Relaxed structures from a DFT study of these cases:
- (cyclopentadienyl)tris(dimethylamido)hafnium adsorbed on dried amorphous SiO2, with strained, exposed Si and 1.4 free OH per nm²
- the reaction HfCp(NMe2)3 → Hf(C5H5)(NMe2)2* + NMe2* (opening one of the surface's Si-O bonds; HfCp(NMe2)3 = (cyclopentadienyl)tris(dimethylamido)hafnium) on dried amorphous SiO2, with strained, exposed Si and 1.4 free OH per nm²

They can include metastable forms and reference structures, such as a clean host or a free molecule. Learned potentials proposed many of the starting structures, and made any amorphous part.

A slab (H8O58Si29), relaxed in r2SCAN+rVV10 with the first 34 atoms held:
95
Lattice="12.0481 0 0 -0.1842 12.0409 0 0 0 32.5" pbc="T T F"
H 6.495 8.504 6
H 1.397 2.37 6.221
H 5.891 4.253 6.189
H 11.44 11.547 6.236
O 0.269 11.59 6.618
O 0.771 2.226 6.933
O 8.161 3.645 7.092
H 10.634 4.226 7.212
Si 6.606 3.958 7.436
Si 6.571 8.685 7.449
Si 0.771 0.764 7.654
O 7.192 10.182 7.744
H 2.94 4.14 7.884
Si 9.444 3.98 8.027
O 5.941 2.668 8.148
O 7.549 7.546 8.092
O 5.076 8.57 8.086
O 2.237 0.405 8.21
O 6.488 5.182 8.481
O 9.145 0.083 8.704
O 11.695 0.874 8.784
O 9.067 5.368 8.81
O 3.884 10.753 8.875
O 9.703 2.679 8.951
Si 7.654 6.183 8.968
Si 7.948 10.878 9
Si 3.326 0.06 9.346
Si 10.2 1.178 9.301
Si 4.285 9.267 9.312
O 8.806 9.659 9.647
O 2.968 8.441 9.835
O 6.863 11.426 10.101
O 5.329 9.28 10.562
O 2.308 11.819 10.685
Si 2.979 4.293 9.356
O 3.066 5.886 9.525
Si 5.342 2.505 9.635
O 4.484 1.142 9.652
O 4.336 3.698 10.005
O 1.748 3.64 10.209
O 6.595 2.64 10.645
O 7.392 6.403 10.552
Si 2.864 7.042 10.606
O 10.463 1.075 10.869
O 1.408 6.805 11.281
Si 9.111 9.526 11.276
O 9.171 3.242 11.545
O 4.099 7.122 11.667
O 10.526 10.165 11.724
Si 7.07 11.621 11.682
Si 7.735 2.516 11.76
Si 1.37 3.32 11.767
O 9.016 7.995 11.784
O 8.114 0.936 11.865
Si 10.458 2.294 11.924
O 11.811 3.157 11.877
Si 7.742 7.005 12.012
Si 5.054 8.419 11.955
O 7.955 10.336 12.084
Si 2.03 0.292 12.163
O 2.093 1.931 12.231
O 6.459 7.87 12.525
O 0.315 11.907 12.499
O 5.792 11.919 12.645
O 1.783 4.628 12.68
Si 1.204 6.166 12.762
O 4.316 9.384 13.013
Si 11.336 10.756 13.009
O 8.073 5.893 13.143
O 7.214 2.974 13.191
O 10.218 1.583 13.333
O 2.827 11.635 13.254
O 11.741 6.12 13.351
O 0.22 9.547 13.557
O 1.945 7.296 13.699
Si 3.612 10.434 14.022
O 10.254 11.32 14.142
Si 9.33 0.517 14.227
Si 6.261 0.076 14.279
O 7.693 11.704 14.321
Si 1.201 8.578 14.416
Si 7.533 2.647 14.752
Si 8.26 5.685 14.764
Si 11.403 6.346 14.95
O 2.471 9.557 14.866
O 4.856 11.166 14.866
O 6.253 1.573 14.984
O 9.799 6.152 15.102
O 8.814 1.741 15.237
O 7.838 4.169 15.277
O 0.099 7.782 15.377
H 7.296 7.576 15.466
O 7.237 6.627 15.591
O 0.011 5.181 15.867
H 0.868 5.355 16.259

A slab (H8O58Si29), relaxed in r2SCAN+rVV10 with the first 34 atoms held:
95
Lattice="12.0481 0 0 -0.1842 12.0409 0 0 0 32.5" pbc="T T F"
H 6.495 8.504 6
H 1.397 2.37 6.221
H 5.891 4.253 6.189
H 11.44 11.547 6.236
O 0.269 11.59 6.618
O 0.771 2.226 6.933
O 8.161 3.645 7.092
H 10.634 4.226 7.212
Si 6.606 3.958 7.436
Si 6.571 8.685 7.449
Si 0.771 0.764 7.654
O 7.192 10.182 7.744
H 2.94 4.14 7.884
Si 9.444 3.98 8.027
O 5.941 2.668 8.148
O 7.549 7.546 8.092
O 5.076 8.57 8.086
O 2.237 0.405 8.21
O 6.488 5.182 8.481
O 9.145 0.083 8.704
O 11.695 0.874 8.784
O 9.067 5.368 8.81
O 3.884 10.753 8.875
O 9.703 2.679 8.951
Si 7.654 6.183 8.968
Si 7.948 10.878 9
Si 3.326 0.06 9.346
Si 10.2 1.178 9.301
Si 4.285 9.267 9.312
O 8.806 9.659 9.647
O 2.968 8.441 9.835
O 6.863 11.426 10.101
O 5.329 9.28 10.562
O 2.308 11.819 10.685
Si 2.983 4.294 9.355
O 3.071 5.886 9.523
Si 5.342 2.504 9.634
O 4.484 1.142 9.651
O 4.34 3.699 10.006
O 1.751 3.639 10.206
O 6.599 2.631 10.642
O 7.391 6.404 10.551
Si 2.863 7.041 10.606
O 10.46 1.073 10.87
O 1.408 6.795 11.278
Si 9.112 9.525 11.275
O 9.171 3.241 11.544
O 4.099 7.122 11.666
O 10.528 10.163 11.721
Si 7.069 11.62 11.683
Si 7.735 2.516 11.76
Si 1.374 3.322 11.764
O 9.015 7.995 11.784
O 8.116 0.935 11.878
Si 10.46 2.296 11.921
O 11.813 3.157 11.873
Si 7.738 7.008 12.011
Si 5.05 8.42 11.956
O 7.957 10.337 12.084
Si 2.029 0.292 12.162
O 2.094 1.932 12.23
O 6.457 7.874 12.524
O 0.312 11.912 12.495
O 5.789 11.918 12.642
O 1.785 4.626 12.678
Si 1.207 6.165 12.765
O 4.312 9.386 13.012
Si 11.335 10.758 13.006
O 8.067 5.896 13.142
O 7.209 2.983 13.187
O 10.224 1.594 13.337
O 2.823 11.635 13.255
O 11.742 6.11 13.35
O 0.22 9.556 13.562
O 1.941 7.307 13.687
Si 3.605 10.433 14.024
O 10.246 11.325 14.131
Si 9.322 0.521 14.214
Si 6.255 0.076 14.277
O 7.688 11.706 14.322
Si 1.197 8.577 14.419
Si 7.523 2.651 14.747
Si 8.25 5.69 14.762
Si 11.403 6.348 14.948
O 2.467 9.558 14.869
O 4.852 11.167 14.864
O 6.248 1.575 14.977
O 9.793 6.143 15.103
O 8.81 1.747 15.228
O 7.839 4.17 15.276
O 0.084 7.781 15.364
H 7.29 7.578 15.487
O 7.229 6.627 15.594
O 0.101 5.253 15.882
H 11.722 4.403 16.002

A slab (C11H31HfN3O58Si29), relaxed in r2SCAN+rVV10 with the first 34 atoms held:
133
Lattice="12.0481 0 0 -0.1842 12.0409 0 0 0 32.5" pbc="T T F"
H 6.495 8.504 6
H 1.397 2.37 6.221
H 5.891 4.253 6.189
H 11.44 11.547 6.236
O 0.269 11.59 6.618
O 0.771 2.226 6.933
O 8.161 3.645 7.092
H 10.634 4.226 7.212
Si 6.606 3.958 7.436
Si 6.571 8.685 7.449
Si 0.771 0.764 7.654
O 7.192 10.182 7.744
H 2.94 4.14 7.884
Si 9.444 3.98 8.027
O 5.941 2.668 8.148
O 7.549 7.546 8.092
O 5.076 8.57 8.086
O 2.237 0.405 8.21
O 6.488 5.182 8.481
O 9.145 0.083 8.704
O 11.695 0.874 8.784
O 9.067 5.368 8.81
O 3.884 10.753 8.875
O 9.703 2.679 8.951
Si 7.654 6.183 8.968
Si 7.948 10.878 9
Si 3.326 0.06 9.346
Si 10.2 1.178 9.301
Si 4.285 9.267 9.312
O 8.806 9.659 9.647
O 2.968 8.441 9.835
O 6.863 11.426 10.101
O 5.329 9.28 10.562
O 2.308 11.819 10.685
Si 3.09 4.315 9.329
O 3.164 5.906 9.501
Si 5.371 2.485 9.629
O 4.471 1.151 9.664
O 4.43 3.724 10.016
O 1.867 3.631 10.132
O 6.687 2.556 10.543
O 7.331 6.406 10.539
Si 2.869 7.035 10.587
O 10.43 1.139 10.892
O 1.388 6.758 11.19
Si 9.094 9.449 11.252
O 11.785 3.371 11.455
Si 1.344 3.359 11.636
O 10.554 10.026 11.575
O 9.128 3.244 11.682
O 4.057 7.137 11.694
Si 7.111 11.564 11.733
Si 7.716 2.441 11.752
O 8.965 7.929 11.787
O 8.129 0.889 11.908
Si 10.54 2.438 11.854
Si 7.661 6.977 12.014
Si 5 8.446 11.973
Si 1.928 0.308 12.092
O 8.016 10.296 12.115
O 1.939 1.943 12.19
O 0.227 11.87 12.247
O 6.4 7.87 12.542
O 1.739 4.609 12.625
Si 1.132 6.132 12.667
Si 11.316 10.715 12.814
O 5.947 11.696 12.869
O 4.2 9.405 13.01
O 6.957 2.879 13.084
O 7.962 5.798 13.09
O 11.644 6.073 13.201
O 2.592 11.594 13.232
O 10.83 1.994 13.371
O 0.154 9.527 13.465
O 1.831 7.257 13.63
O 10.297 11.449 13.857
Si 3.371 10.4 14
Si 1.055 8.511 14.345
Si 10.278 0.916 14.464
Si 7.466 2.406 14.55
Si 5.881 11.85 14.532
O 8.753 1.427 14.707
Si 8.224 5.461 14.67
Si 11.325 6.256 14.808
O 2.292 9.478 14.859
O 4.41 11.229 14.931
O 6.233 1.406 14.989
O 9.739 5.973 15.014
O 7.923 3.893 15.128
O -0.079 7.716 15.256
O 6.961 10.978 15.321
H 0.25 11.482 15.449
O 7.262 6.389 15.586
H 11.868 4.27 15.657
O 0.117 5.183 15.689
H 1.221 0.982 15.836
H 6.402 6.043 15.831
N 11.145 1.001 15.916
H 9.14 9.237 15.936
H 5.336 8.391 15.978
C 0.374 0.325 16.082
H 10.656 9.994 16.405
H 10.134 2.731 16.573
C 10.998 2.116 16.831
H 11.899 2.748 16.835
C 9.741 9.536 16.803
C 5.509 8.688 17.003
H 0.315 12.035 17.118
H 7.338 2.249 17.346
H 10.035 8.621 17.341
Hf 7.028 10.634 17.301
H 8.585 0.985 17.395
H 3.861 10.133 17.391
H 7.369 7.579 17.526
N 9.014 10.462 17.648
C 4.736 9.611 17.747
C 6.585 8.257 17.823
C 7.721 1.394 17.925
H 10.864 1.767 17.862
N 6.697 0.382 18.116
H 5.161 1.814 18.113
H 10.701 11.378 18.515
C 5.522 0.969 18.717
H 4.711 0.247 18.787
C 9.773 10.864 18.805
H 8.076 1.797 18.886
C 5.34 9.752 19.019
C 6.476 8.916 19.067
H 10.064 10.002 19.427
H 9.194 11.548 19.429
H 5.73 1.356 19.726
H 5.002 10.394 19.817
H 7.162 8.82 19.895

A slab (C11H31HfN3O58Si29), relaxed in r2SCAN+rVV10 with the first 34 atoms held:
133
Lattice="12.0481 0 0 -0.1842 12.0409 0 0 0 32.5" pbc="T T F"
H 6.495 8.504 6
H 1.397 2.37 6.221
H 5.891 4.253 6.189
H 11.44 11.547 6.236
O 0.269 11.59 6.618
O 0.771 2.226 6.933
O 8.161 3.645 7.092
H 10.634 4.226 7.212
Si 6.606 3.958 7.436
Si 6.571 8.685 7.449
Si 0.771 0.764 7.654
O 7.192 10.182 7.744
H 2.94 4.14 7.884
Si 9.444 3.98 8.027
O 5.941 2.668 8.148
O 7.549 7.546 8.092
O 5.076 8.57 8.086
O 2.237 0.405 8.21
O 6.488 5.182 8.481
O 9.145 0.083 8.704
O 11.695 0.874 8.784
O 9.067 5.368 8.81
O 3.884 10.753 8.875
O 9.703 2.679 8.951
Si 7.654 6.183 8.968
Si 7.948 10.878 9
Si 3.326 0.06 9.346
Si 10.2 1.178 9.301
Si 4.285 9.267 9.312
O 8.806 9.659 9.647
O 2.968 8.441 9.835
O 6.863 11.426 10.101
O 5.329 9.28 10.562
O 2.308 11.819 10.685
Si 2.956 4.279 9.366
O 3.056 5.873 9.538
Si 5.346 2.507 9.638
O 4.493 1.137 9.656
O 4.313 3.68 10.011
O 1.714 3.64 10.227
O 7.368 6.439 10.539
O 6.616 2.686 10.624
Si 2.87 7.041 10.607
O 10.419 1.039 10.892
Si 9.179 9.526 11.235
O 1.417 6.822 11.29
O 10.677 10.061 11.48
O 9.211 3.202 11.632
O 4.11 7.122 11.666
Si 7.123 11.615 11.68
Si 7.729 2.552 11.772
Si 1.344 3.295 11.787
O 9.032 8.007 11.774
O 8.058 0.976 11.905
Si 10.437 2.18 12.049
O 11.811 3.032 11.967
Si 7.742 7.05 11.982
Si 5.046 8.432 11.954
O 8.082 10.384 12.072
Si 2.046 0.307 12.154
O 2.144 1.943 12.24
O 0.322 11.938 12.432
O 6.463 7.908 12.54
O 1.723 4.624 12.69
O 5.833 11.786 12.65
Si 1.176 6.169 12.753
Si 11.368 10.709 12.804
O 4.289 9.369 13.022
O 8.062 5.92 13.09
O 7.172 3.103 13.158
O 11.685 6.183 13.281
O 2.826 11.647 13.26
O 0.319 9.541 13.366
O 10.194 1.541 13.513
O 1.925 7.258 13.737
O 10.178 11.165 13.786
Si 3.606 10.443 14.023
Si 6.276 0.051 14.262
Si 1.193 8.604 14.346
Si 9.435 0.392 14.505
O 7.69 11.719 14.458
Si 7.404 2.739 14.723
Si 8.212 5.761 14.703
O 6.158 1.604 14.807
Si 11.36 6.432 14.873
H 6.824 7.485 14.923
O 2.451 9.566 14.862
O 4.848 11.162 14.876
O 9.777 6.125 15.09
O 7.702 4.287 15.249
O 8.661 1.875 15.323
O 0.003 7.899 15.288
O 7.283 6.846 15.474
H 11.777 11.318 15.58
H 9.723 9.966 15.668
O 0.109 5.33 15.769
H 11.885 1.024 15.873
C 11.533 0.052 16.22
H 0.894 5.64 16.221
N 9.867 12.033 16.196
H 11.3 3.33 16.41
C 9.475 10.621 16.503
H 8.409 10.561 16.708
H 5.209 1.371 16.891
H 9.185 4.76 17.175
H 11.718 11.923 17.232
H 6.465 0.224 17.377
C 10.8 3.251 17.36
H 5.439 3.687 17.362
H 10.016 10.277 17.379
C 5.986 1.177 17.633
Hf 8.919 1.643 17.589
N 6.96 2.265 17.692
C 9.687 4.015 17.766
C 6.284 3.5 18.039
H 6.953 4.354 17.964
H 11.96 1.685 18.443
C 11.145 2.391 18.432
H 5.497 1.032 18.606
H 10.526 11.534 18.863
N 8.723 0.19 19.057
H 5.874 3.46 19.06
C 9.33 3.611 19.077
C 10.242 2.62 19.493
C 9.671 11.466 19.537
H 8.505 3.991 19.659
H 9.429 10.4 19.659
H 6.969 0.991 19.914
C 7.752 0.271 20.133
H 7.096 11.338 20.33
H 10.231 2.106 20.441
H 10.01 11.83 20.521
H 8.234 0.586 21.074
